Relaxed structures: Pm-3m SrMg(100) on P4/mmm FePt(001)

2 cells of SrMg(100) on 5 of FePt(001), with [01-1] along [120]; the film is strained by +3.2% and +3.2% in the plane and −3.5% along its normal. The learned potential PET-MAD placed the film on the substrate, for up to three pairs of terminations. DFT then relaxed up to 6 Å on each side of the interface, with the rest of the substrate held and the rest of the film rigid, and the same atoms of each slab alone.

The interface (20 Fe, 6 Mg, 20 Pt and 6 Sr atoms), relaxed in r2SCAN+rVV10:
52
Lattice="2.7272 5.4544 0 -5.4544 2.7272 0 0 0 38.4" pbc="T T F"
Fe 0 0 7.234
Fe -2.727 2.727 7.234
Fe 0 2.727 7.234
Fe -2.727 5.454 7.234
Fe 0 5.454 7.234
Pt -1.364 1.364 9.089
Pt -4.091 4.091 9.089
Pt -1.364 4.091 9.089
Pt 1.364 4.091 9.089
Pt -1.364 6.818 9.089
Fe 0 0 10.943
Fe -2.727 2.727 10.943
Fe 0 2.727 10.943
Fe -2.727 5.454 10.943
Fe 0 5.454 10.943
Pt -1.364 1.364 12.798
Pt -4.091 4.091 12.798
Pt -1.364 4.091 12.798
Pt 1.364 4.091 12.798
Pt -1.364 6.818 12.798
Fe 0 0 14.652
Fe -2.727 2.727 14.652
Fe 0 2.727 14.652
Fe -2.727 5.454 14.652
Fe 0 5.454 14.652
Pt -1.361 1.363 16.51
Pt -4.088 4.092 16.516
Pt -1.367 4.089 16.516
Pt 1.361 4.091 16.511
Pt -1.364 6.818 16.487
Fe 0 2.727 18.343
Fe -0.03 5.484 18.338
Fe -2.697 8.151 18.338
Fe -2.736 2.714 18.356
Fe -2.718 5.468 18.357
Pt -1.326 1.327 20.125
Pt 1.327 4.126 20.125
Pt -4.101 4.086 20.165
Pt -1.354 4.095 20.165
Pt -1.364 6.818 20.218
Mg -2.549 2.573 21.949
Mg -2.904 5.606 21.948
Sr 0.162 0.738 22.924
Sr -0.161 4.71 22.925
Mg -2.26 2.293 25.029
Mg -3.193 5.878 25.028
Sr -4.771 3.404 27.122
Sr -0.681 4.768 27.122
Mg -2.047 2.036 29.113
Mg -3.41 6.127 29.113
Sr -4.777 3.401 31.138
Sr -0.686 4.765 31.138

The strained slab of Pm-3m SrMg(100) alone (6 Mg and 6 Sr atoms), relaxed in r2SCAN+rVV10:
12
Lattice="2.7272 5.4544 0 -5.4544 2.7272 0 0 0 23.04" pbc="T T F"
Mg -2.047 2.032 6.565
Mg -3.41 6.122 6.565
Sr -4.773 3.399 8.432
Sr -0.682 4.762 8.432
Mg -2.043 2.035 10.468
Mg -3.407 6.126 10.468
Sr -4.771 3.398 12.459
Sr -0.68 4.762 12.459
Mg -2.046 2.03 14.45
Mg -3.41 6.121 14.45
Sr -4.777 3.396 16.475
Sr -0.686 4.759 16.475

The interface (20 Fe, 6 Mg, 20 Pt and 6 Sr atoms), relaxed in r2SCAN+rVV10:
52
Lattice="2.7272 5.4544 0 -5.4544 2.7272 0 0 0 38.4" pbc="T T F"
Pt -1.364 1.364 7.117
Pt -4.091 4.091 7.117
Pt -1.364 4.091 7.117
Pt 1.364 4.091 7.117
Pt -1.364 6.818 7.117
Fe 0 0 8.972
Fe -2.727 2.727 8.972
Fe 0 2.727 8.972
Fe -2.727 5.454 8.972
Fe 0 5.454 8.972
Pt -1.364 1.364 10.826
Pt -4.091 4.091 10.826
Pt -1.364 4.091 10.826
Pt 1.364 4.091 10.826
Pt -1.364 6.818 10.826
Fe 0 0 12.681
Fe -2.727 2.727 12.681
Fe 0 2.727 12.681
Fe -2.727 5.454 12.681
Fe 0 5.454 12.681
Pt -1.364 1.364 14.535
Pt -4.091 4.091 14.535
Pt -1.364 4.091 14.535
Pt 1.364 4.091 14.535
Pt -1.364 6.818 14.535
Fe 0 0.001 16.385
Fe 0.03 2.731 16.394
Fe -2.739 2.752 16.382
Fe 0.012 5.43 16.382
Fe -2.757 5.45 16.394
Pt -1.356 1.36 18.195
Pt -1.364 4.091 18.241
Pt -1.371 6.821 18.193
Pt -4.083 4.09 18.299
Pt 1.356 4.092 18.298
Fe -2.65 2.618 20.037
Fe -0.078 5.563 20.037
Fe -0.093 2.69 20.074
Fe -2.635 5.494 20.074
Fe -2.726 8.18 20.087
Mg -3.897 3.908 21.968
Mg 1.169 4.276 21.968
Sr -1.154 2.135 23.153
Sr -1.572 6.049 23.151
Mg -3.66 3.65 25.123
Mg 0.934 4.535 25.123
Sr -0.681 2.048 27.266
Sr -2.044 6.139 27.266
Mg -3.41 3.407 29.257
Mg 0.68 4.771 29.257
Sr -0.686 2.045 31.282
Sr -2.05 6.136 31.282

The interface (20 Fe, 6 Mg, 20 Pt and 6 Sr atoms), relaxed in r2SCAN+rVV10:
52
Lattice="2.7272 5.4544 0 -5.4544 2.7272 0 0 0 40.32" pbc="T T F"
Fe 0 0 7.384
Fe -2.727 2.727 7.384
Fe 0 2.727 7.384
Fe -2.727 5.454 7.384
Fe 0 5.454 7.384
Pt -1.364 1.364 9.238
Pt -4.091 4.091 9.238
Pt -1.364 4.091 9.238
Pt 1.364 4.091 9.238
Pt -1.364 6.818 9.238
Fe 0 0 11.093
Fe -2.727 2.727 11.093
Fe 0 2.727 11.093
Fe -2.727 5.454 11.093
Fe 0 5.454 11.093
Pt -1.364 1.364 12.947
Pt -4.091 4.091 12.947
Pt -1.364 4.091 12.947
Pt 1.364 4.091 12.947
Pt -1.364 6.818 12.947
Fe 0 0 14.802
Fe -2.727 2.727 14.802
Fe 0 2.727 14.802
Fe -2.727 5.454 14.802
Fe 0 5.454 14.802
Pt -4.091 4.093 16.643
Pt 1.367 4.094 16.645
Pt -1.366 6.814 16.637
Pt -1.362 1.364 16.662
Pt -1.366 4.089 16.655
Fe -2.796 2.748 18.487
Fe 0.069 2.728 18.49
Fe -0.022 5.448 18.494
Fe -2.715 8.132 18.534
Fe -2.721 5.488 18.552
Pt -1.394 1.388 20.165
Pt -1.332 4.057 20.225
Pt -4.1 4.088 20.343
Pt 1.36 4.09 20.385
Pt -1.353 6.829 20.383
Sr -2.351 5.012 22.738
Sr -0.652 0.613 22.77
Mg -3.382 2.105 25.01
Mg 0.373 3.52 25.014
Sr -0.779 0.724 26.878
Sr -2.236 4.907 26.872
Mg -3.553 2.134 28.825
Mg 0.538 3.498 28.825
Sr -0.828 0.771 30.857
Sr -2.191 4.862 30.857
Mg -3.556 2.131 32.724
Mg 0.535 3.494 32.724

The strained slab of Pm-3m SrMg(100) alone (6 Mg and 6 Sr atoms), relaxed in r2SCAN+rVV10:
12
Lattice="2.7272 5.4544 0 -5.4544 2.7272 0 0 0 23.04" pbc="T T F"
Sr -2.529 4.434 6.566
Sr 1.561 5.805 6.565
Mg 0.212 3.07 8.596
Mg -1.172 7.16 8.598
Sr -2.526 4.431 10.578
Sr 1.56 5.801 10.577
Mg 0.199 3.07 12.576
Mg -1.164 7.16 12.576
Sr -2.53 4.434 14.608
Sr 1.561 5.797 14.608
Mg 0.196 3.067 16.475
Mg -1.167 7.157 16.475
